Relaxed point defects in TiGe (P213)

Each is one defect in a periodic cell, named by the atoms that it adds and removes. Nearby atoms may have rearranged, and its site needn't be the most stable one. Unless it was free, the lattice is the bulk crystal's, which may come from another functional.

One Ti vacancy (Ge32Ti31), relaxed in r2SCAN:
63
Lattice="10.1365 0 0 0 10.1365 0 0 0 10.1365" pbc="T T T"
Ge 2.837 9.456 0.342
Ge 8.098 4.378 0.4
Ge 3.108 4.442 0.452
Ge 7.666 9.449 0.46
Ti 5.4 0.602 0.568
Ti 0.568 5.4 0.602
Ti 5.558 5.557 0.711
Ti 9.875 2.905 1.849
Ti 9.416 8.087 1.849
Ge 7.348 2.113 1.871
Ge 6.975 7.23 2.105
Ge 1.871 7.348 2.113
Ti 4.378 8.155 2.055
Ti 4.8 3.076 2.247
Ge 2.309 2.309 2.309
Ge 9.456 0.342 2.837
Ti 1.849 9.875 2.905
Ge 4.442 0.452 3.108
Ti 7.27 4.616 3.054
Ti 2.247 4.8 3.076
Ge 9.845 5.519 3.056
Ti 6.905 9.695 3.055
Ge 4.837 5.658 3.229
Ti 8.155 2.055 4.378
Ge 0.452 3.108 4.442
Ge 0.4 8.098 4.378
Ti 8.16 7.09 4.536
Ti 3.054 7.27 4.616
Ge 5.557 8.146 4.638
Ti 3.076 2.247 4.8
Ge 5.658 3.229 4.837
Ti 0.602 0.568 5.4
Ge 7.992 9.702 5.504
Ge 3.056 9.845 5.519
Ti 5.557 0.711 5.558
Ge 8.146 4.638 5.557
Ti 0.711 5.558 5.557
Ge 3.229 4.837 5.658
Ti 5.74 5.74 5.74
Ti 9.695 3.055 6.905
Ti 9.666 8.121 6.885
Ge 7.23 2.105 6.975
Ti 4.536 8.16 7.09
Ge 2.105 6.975 7.23
Ge 7.216 7.216 7.216
Ge 2.113 1.871 7.348
Ti 4.616 3.054 7.27
Ge 9.449 0.46 7.666
Ge 9.702 5.504 7.992
Ge 4.378 0.4 8.098
Ge 4.638 5.557 8.146
Ti 1.849 9.416 8.087
Ti 6.885 9.666 8.121
Ti 2.055 4.378 8.155
Ti 7.09 4.536 8.16
Ti 8.087 1.849 9.416
Ge 0.46 7.666 9.449
Ge 0.342 2.837 9.456
Ti 3.055 6.905 9.695
Ti 8.121 6.885 9.666
Ge 5.504 7.992 9.702
Ge 5.519 3.056 9.845
Ti 2.905 1.849 9.875

One Ge vacancy (Ge31Ti32), relaxed in r2SCAN:
63
Lattice="10.1365 0 0 0 10.1365 0 0 0 10.1365" pbc="T T T"
Ti 0.198 0.198 0.198
Ge 8.032 4.47 0.387
Ti 5.42 0.611 0.474
Ge 2.952 4.345 0.548
Ge 2.754 9.517 0.454
Ge 7.757 9.642 0.521
Ti 0.474 5.42 0.611
Ti 5.522 5.613 0.729
Ge 7.212 2.221 1.832
Ti 9.774 2.954 1.844
Ti 9.395 8.065 1.975
Ge 6.915 7.337 2.127
Ti 4.299 8.153 2.108
Ti 4.674 3.066 2.226
Ge 1.832 7.212 2.221
Ge 9.517 0.454 2.754
Ge 4.345 0.548 2.952
Ti 7.247 4.713 3.027
Ti 1.844 9.774 2.954
Ti 2.226 4.674 3.066
Ge 9.85 5.447 3.15
Ti 6.86 9.79 3.066
Ge 4.794 5.648 3.257
Ti 8.153 2.108 4.299
Ge 0.548 2.952 4.345
Ge 0.387 8.032 4.47
Ti 8.131 7.117 4.595
Ge 5.517 8.174 4.626
Ti 3.066 2.226 4.674
Ti 3.027 7.247 4.713
Ge 5.648 3.257 4.794
Ti 0.611 0.474 5.42
Ge 3.15 9.85 5.447
Ti 5.613 0.729 5.522
Ge 8.174 4.626 5.517
Ge 8.053 9.783 5.509
Ge 3.257 4.794 5.648
Ti 0.729 5.522 5.613
Ti 5.756 5.756 5.756
Ge 7.337 2.127 6.915
Ti 9.79 3.066 6.86
Ti 9.691 8.144 6.988
Ti 4.595 8.131 7.117
Ge 2.221 1.832 7.212
Ti 4.713 3.027 7.247
Ge 7.248 7.248 7.248
Ge 2.127 6.915 7.337
Ge 9.642 0.521 7.757
Ge 4.47 0.387 8.032
Ti 7.117 4.595 8.131
Ge 9.783 5.509 8.053
Ti 1.975 9.395 8.065
Ti 6.988 9.691 8.144
Ti 2.108 4.299 8.153
Ge 4.626 5.517 8.174
Ti 8.065 1.975 9.395
Ge 0.454 2.754 9.517
Ge 0.521 7.757 9.642
Ti 8.144 6.988 9.691
Ti 2.954 1.844 9.774
Ge 5.447 3.15 9.85
Ti 3.066 6.86 9.79
Ge 5.509 8.053 9.783
